Relaxed structures: BeCN2

In BeCN2, one Be atom in 12 was replaced by B, Zn or Sb. All runs used one cell of 48 atoms, in which the atoms and the lattice relaxed.

BeCN2 (I-42d), relaxed in r2SCAN+rVV10:
{"group": "I-42d", "cell": {"a": 7.668, "c": 5.064}, "sites": [["Be", "8d", 0.0535, 0.75, 0.125], ["C", "8d", 0.0608, 0.25, 0.625], ["N", "16e", 0.0697, 0.1988, 0.8526]]}

B substituting for Be in BeCN2 (I-42d), 1 in 12, spin-polarized, relaxed in r2SCAN:
{"group": "C2", "cell": {"a": 16.784, "b": 7.713, "c": 7.64, "beta": 116.15}, "sites": [["B", "2a", 0, 0.3285, 0], ["Be", "2b", 0, 0.4298, 0.5], ["Be", "4c", 0.0812, 0.1286, 0.7867], ["Be", "4c", 0.0821, 0.6216, 0.8902], ["Be", "4c", 0.1669, 0.9253, 0.1708], ["Be", "4c", 0.1685, 0.823, 0.6724], ["Be", "4c", 0.2479, 0.6198, 0.4374], ["C", "2a", 0, 0.8148, 0], ["C", "2b", 0, 0.9404, 0.5], ["C", "4c", 0.0836, 0.6274, 0.3971], ["C", "4c", 0.0889, 0.1423, 0.2674], ["C", "4c", 0.158, 0.4116, 0.1707], ["C", "4c", 0.1658, 0.3124, 0.6692], ["C", "4c", 0.2493, 0.1232, 0.0608], ["N", "4c", 0.0075, 0.5749, 0.3277], ["N", "4c", 0.0122, 0.198, 0.1736], ["N", "4c", 0.0744, 0.9477, 0.6354], ["N", "4c", 0.0772, 0.8038, 0.0291], ["N", "4c", 0.0816, 0.4434, 0.0382], ["N", "4c", 0.0891, 0.3043, 0.6453], ["N", "4c", 0.1589, 0.0649, 0.3518], ["N", "4c", 0.16, 0.6788, 0.4826], ["N", "4c", 0.1723, 0.0756, 0.9986], ["N", "4c", 0.174, 0.6727, 0.8573], ["N", "4c", 0.2368, 0.4417, 0.2808], ["N", "4c", 0.2423, 0.3023, 0.6935]]}

B substituting for Be in BeCN2 (I-42d), 1 in 12, spin-polarized, relaxed in PBEsol:
{"group": "C2", "cell": {"a": 16.787, "b": 7.663, "c": 7.603, "beta": 115.75}, "sites": [["B", "2a", 0, 0.328, 0], ["Be", "2b", 0, 0.4294, 0.5], ["Be", "4c", 0.0804, 0.1283, 0.787], ["Be", "4c", 0.0824, 0.6221, 0.8897], ["Be", "4c", 0.1669, 0.9253, 0.1717], ["Be", "4c", 0.1682, 0.8226, 0.6722], ["Be", "4c", 0.2478, 0.6192, 0.4381], ["C", "2a", 0, 0.8151, 0], ["C", "2b", 0, 0.9395, 0.5], ["C", "4c", 0.0833, 0.6277, 0.396], ["C", "4c", 0.0903, 0.1462, 0.2676], ["C", "4c", 0.1577, 0.4121, 0.1704], ["C", "4c", 0.1657, 0.3123, 0.6694], ["C", "4c", 0.2489, 0.1236, 0.0599], ["N", "4c", 0.0068, 0.5756, 0.3266], ["N", "4c", 0.0126, 0.1983, 0.1735], ["N", "4c", 0.0745, 0.9471, 0.6356], ["N", "4c", 0.0776, 0.8037, 0.0302], ["N", "4c", 0.0817, 0.4431, 0.0374], ["N", "4c", 0.0886, 0.3041, 0.6443], ["N", "4c", 0.1598, 0.065, 0.3535], ["N", "4c", 0.1599, 0.6784, 0.4825], ["N", "4c", 0.1716, 0.0765, 0.9977], ["N", "4c", 0.1741, 0.6723, 0.8569], ["N", "4c", 0.2365, 0.4394, 0.2811], ["N", "4c", 0.2427, 0.3011, 0.6951]]}

B substituting for Be in BeCN2 (I-42d), 1 in 12, spin-polarized, relaxed in r2SCAN+rVV10:
{"group": "C2", "cell": {"a": 16.785, "b": 7.664, "c": 7.588, "beta": 115.95}, "sites": [["B", "2a", 0, 0.3278, 0], ["Be", "2b", 0, 0.4308, 0.5], ["Be", "4c", 0.0811, 0.1286, 0.786], ["Be", "4c", 0.082, 0.622, 0.8909], ["Be", "4c", 0.167, 0.9262, 0.1709], ["Be", "4c", 0.1685, 0.8222, 0.6726], ["Be", "4c", 0.2479, 0.6194, 0.436], ["C", "2a", 0, 0.8165, 0], ["C", "2b", 0, 0.939, 0.5], ["C", "4c", 0.0837, 0.6276, 0.3958], ["C", "4c", 0.0888, 0.1418, 0.2692], ["C", "4c", 0.1579, 0.41, 0.1702], ["C", "4c", 0.1657, 0.3138, 0.6692], ["C", "4c", 0.2493, 0.1233, 0.0594], ["N", "4c", 0.0075, 0.5763, 0.3268], ["N", "4c", 0.0121, 0.1968, 0.1746], ["N", "4c", 0.0745, 0.9466, 0.6348], ["N", "4c", 0.0772, 0.8051, 0.0301], ["N", "4c", 0.0815, 0.443, 0.0385], ["N", "4c", 0.0889, 0.3052, 0.6441], ["N", "4c", 0.159, 0.0649, 0.3537], ["N", "4c", 0.1602, 0.6777, 0.4818], ["N", "4c", 0.1722, 0.077, 0.998], ["N", "4c", 0.174, 0.6717, 0.8582], ["N", "4c", 0.2367, 0.4406, 0.2791], ["N", "4c", 0.2424, 0.3031, 0.6947]]}

Zn substituting for Be in BeCN2 (I-42d), 1 in 12, relaxed in r2SCAN:
{"group": "C2", "cell": {"a": 17.07, "b": 7.82, "c": 7.816, "beta": 116.94}, "sites": [["Be", "2a", 0, 0.3256, 0], ["Be", "4c", 0.0854, 0.6316, 0.8971], ["Be", "4c", 0.0861, 0.1163, 0.792], ["Be", "4c", 0.1659, 0.9281, 0.1737], ["Be", "4c", 0.1667, 0.8223, 0.6698], ["Be", "4c", 0.2494, 0.6236, 0.4512], ["C", "2a", 0, 0.8154, 0], ["C", "2b", 0, 0.937, 0.5], ["C", "4c", 0.0824, 0.1275, 0.2703], ["C", "4c", 0.0832, 0.6352, 0.3905], ["C", "4c", 0.1673, 0.4391, 0.1691], ["C", "4c", 0.1747, 0.3023, 0.6805], ["C", "4c", 0.2496, 0.6218, 0.9341], ["N", "4c", 0.0066, 0.592, 0.3094], ["N", "4c", 0.0068, 0.1794, 0.1844], ["N", "4c", 0.0745, 0.9432, 0.6317], ["N", "4c", 0.0767, 0.8066, 0.0321], ["N", "4c", 0.0918, 0.4482, 0.0423], ["N", "4c", 0.1024, 0.2886, 0.6737], ["N", "4c", 0.1578, 0.0748, 0.3401], ["N", "4c", 0.16, 0.6765, 0.4882], ["N", "4c", 0.1753, 0.6802, 0.8587], ["N", "4c", 0.176, 0.0646, 0.0048], ["N", "4c", 0.2429, 0.4467, 0.2961], ["N", "4c", 0.247, 0.3022, 0.6855], ["Zn", "2b", 0, 0.4206, 0.5]]}

Zn substituting for Be in BeCN2 (I-42d), 1 in 12, relaxed in PBEsol:
{"group": "C2", "cell": {"a": 17.096, "b": 7.78, "c": 7.776, "beta": 116.75}, "sites": [["Be", "2a", 0, 0.3253, 0], ["Be", "4c", 0.0854, 0.6314, 0.897], ["Be", "4c", 0.0859, 0.116, 0.7921], ["Be", "4c", 0.1659, 0.9282, 0.1738], ["Be", "4c", 0.1667, 0.8225, 0.6698], ["Be", "4c", 0.2494, 0.6235, 0.4512], ["C", "2a", 0, 0.8159, 0], ["C", "2b", 0, 0.9363, 0.5], ["C", "4c", 0.0824, 0.1273, 0.2707], ["C", "4c", 0.0833, 0.6355, 0.3899], ["C", "4c", 0.1673, 0.4385, 0.1691], ["C", "4c", 0.1744, 0.3031, 0.6802], ["C", "4c", 0.2496, 0.6218, 0.9347], ["N", "4c", 0.0064, 0.5925, 0.3092], ["N", "4c", 0.0065, 0.1785, 0.1839], ["N", "4c", 0.0749, 0.9431, 0.6316], ["N", "4c", 0.077, 0.8066, 0.0329], ["N", "4c", 0.0915, 0.4479, 0.0424], ["N", "4c", 0.1017, 0.2888, 0.6723], ["N", "4c", 0.1581, 0.0753, 0.3405], ["N", "4c", 0.1604, 0.6764, 0.4882], ["N", "4c", 0.1749, 0.6798, 0.8583], ["N", "4c", 0.1757, 0.0651, 0.0042], ["N", "4c", 0.2432, 0.4467, 0.296], ["N", "4c", 0.2472, 0.3023, 0.6863], ["Zn", "2b", 0, 0.4209, 0.5]]}

Zn substituting for Be in BeCN2 (I-42d), 1 in 12, relaxed in r2SCAN+rVV10:
{"group": "C2", "cell": {"a": 17.081, "b": 7.761, "c": 7.76, "beta": 116.72}, "sites": [["Be", "2a", 0, 0.3247, 0], ["Be", "4c", 0.0854, 0.6315, 0.8981], ["Be", "4c", 0.0861, 0.1163, 0.7913], ["Be", "4c", 0.1658, 0.9292, 0.1739], ["Be", "4c", 0.1666, 0.8213, 0.6698], ["Be", "4c", 0.2493, 0.6233, 0.4504], ["C", "2a", 0, 0.8171, 0], ["C", "2b", 0, 0.9357, 0.5], ["C", "4c", 0.0823, 0.1276, 0.272], ["C", "4c", 0.0833, 0.6349, 0.3891], ["C", "4c", 0.1674, 0.4374, 0.1691], ["C", "4c", 0.1748, 0.304, 0.6804], ["C", "4c", 0.2496, 0.6218, 0.9356], ["N", "4c", 0.0065, 0.5931, 0.3083], ["N", "4c", 0.0067, 0.1785, 0.1855], ["N", "4c", 0.0746, 0.9423, 0.6307], ["N", "4c", 0.0767, 0.8077, 0.0334], ["N", "4c", 0.0917, 0.4471, 0.0434], ["N", "4c", 0.1024, 0.29, 0.6727], ["N", "4c", 0.1578, 0.076, 0.3414], ["N", "4c", 0.1601, 0.6748, 0.4875], ["N", "4c", 0.1751, 0.6792, 0.8598], ["N", "4c", 0.176, 0.0656, 0.0039], ["N", "4c", 0.243, 0.4455, 0.2951], ["N", "4c", 0.2472, 0.3033, 0.6864], ["Zn", "2b", 0, 0.4213, 0.5]]}

Sb substituting for Be in BeCN2 (I-42d), 1 in 12, spin-polarized, relaxed in r2SCAN:
{"group": "C2", "cell": {"a": 16.858, "b": 7.992, "c": 8.049, "beta": 116.74}, "sites": [["Be", "2b", 0, 0.5781, 0.5], ["Be", "4c", 0.0892, 0.8883, 0.4037], ["Be", "4c", 0.0917, 0.3567, 0.3208], ["Be", "4c", 0.1663, 0.079, 0.1718], ["Be", "4c", 0.1666, 0.1704, 0.6875], ["Be", "4c", 0.249, 0.8735, 0.9553], ["C", "2a", 0, 0.2025, 0], ["C", "2b", 0, 0.0606, 0.5], ["C", "4c", 0.0784, 0.9014, 0.889], ["C", "4c", 0.0816, 0.3752, 0.7642], ["C", "4c", 0.167, 0.6945, 0.6711], ["C", "4c", 0.1879, 0.5379, 0.2201], ["C", "4c", 0.2488, 0.8666, 0.4195], ["N", "4c", 0.0001, 0.8628, 0.8043], ["N", "4c", 0.0058, 0.4272, 0.673], ["N", "4c", 0.073, 0.2049, 0.1369], ["N", "4c", 0.0786, 0.0519, 0.5402], ["N", "4c", 0.0921, 0.7039, 0.5424], ["N", "4c", 0.127, 0.5314, 0.2598], ["N", "4c", 0.1564, 0.9321, 0.9917], ["N", "4c", 0.1571, 0.3208, 0.8426], ["N", "4c", 0.1778, 0.9397, 0.358], ["N", "4c", 0.1799, 0.2951, 0.5266], ["N", "4c", 0.242, 0.6994, 0.8003], ["N", "4c", 0.2474, 0.5462, 0.1731], ["Sb", "2a", 0, 0.6409, 0]]}

Sb substituting for Be in BeCN2 (I-42d), 1 in 12, spin-polarized, relaxed in PBEsol:
{"group": "C2", "cell": {"a": 16.885, "b": 7.953, "c": 8.008, "beta": 116.58}, "sites": [["Be", "2b", 0, 0.5783, 0.5], ["Be", "4c", 0.0893, 0.8876, 0.4038], ["Be", "4c", 0.0913, 0.3562, 0.3204], ["Be", "4c", 0.1662, 0.0791, 0.1718], ["Be", "4c", 0.1665, 0.1703, 0.6878], ["Be", "4c", 0.2488, 0.873, 0.9558], ["C", "2a", 0, 0.2021, 0], ["C", "2b", 0, 0.0608, 0.5], ["C", "4c", 0.0784, 0.9014, 0.889], ["C", "4c", 0.0816, 0.3755, 0.7647], ["C", "4c", 0.1671, 0.6942, 0.6713], ["C", "4c", 0.1878, 0.5387, 0.2195], ["C", "4c", 0.2489, 0.8668, 0.4204], ["N", "4c", 0.0001, 0.8628, 0.196], ["N", "4c", 0.0055, 0.4274, 0.673], ["N", "4c", 0.0733, 0.2048, 0.1373], ["N", "4c", 0.0789, 0.0516, 0.5412], ["N", "4c", 0.0919, 0.7037, 0.5422], ["N", "4c", 0.1263, 0.5319, 0.2587], ["N", "4c", 0.1567, 0.9318, 0.9923], ["N", "4c", 0.1574, 0.3215, 0.8429], ["N", "4c", 0.1775, 0.9398, 0.3581], ["N", "4c", 0.1795, 0.2953, 0.526], ["N", "4c", 0.2424, 0.6996, 0.8007], ["N", "4c", 0.2478, 0.5465, 0.1727], ["Sb", "2a", 0, 0.6399, 0]]}

Sb substituting for Be in BeCN2 (I-42d), 1 in 12, spin-polarized, relaxed in r2SCAN+rVV10:
{"group": "C2", "cell": {"a": 16.86, "b": 7.928, "c": 8.001, "beta": 116.57}, "sites": [["Be", "2b", 0, 0.5774, 0.5], ["Be", "4c", 0.0891, 0.8875, 0.4041], ["Be", "4c", 0.092, 0.3572, 0.321], ["Be", "4c", 0.1662, 0.0786, 0.1718], ["Be", "4c", 0.1665, 0.1707, 0.6879], ["Be", "4c", 0.2491, 0.8732, 0.9552], ["C", "2a", 0, 0.2028, 0], ["C", "2b", 0, 0.0616, 0.5], ["C", "4c", 0.0784, 0.9005, 0.8886], ["C", "4c", 0.0813, 0.3751, 0.765], ["C", "4c", 0.167, 0.6932, 0.6716], ["C", "4c", 0.1881, 0.5401, 0.2209], ["C", "4c", 0.2486, 0.8665, 0.4203], ["N", "4c", 0, 0.8622, 0.8046], ["N", "4c", 0.0054, 0.4263, 0.6733], ["N", "4c", 0.0732, 0.2055, 0.1363], ["N", "4c", 0.0786, 0.0523, 0.5412], ["N", "4c", 0.0919, 0.7031, 0.5437], ["N", "4c", 0.1275, 0.535, 0.2623], ["N", "4c", 0.1563, 0.9307, 0.9913], ["N", "4c", 0.1569, 0.3216, 0.8432], ["N", "4c", 0.1774, 0.9395, 0.3588], ["N", "4c", 0.1801, 0.2951, 0.5262], ["N", "4c", 0.2422, 0.6986, 0.8], ["N", "4c", 0.2474, 0.5471, 0.1726], ["Sb", "2a", 0, 0.6387, 0]]}
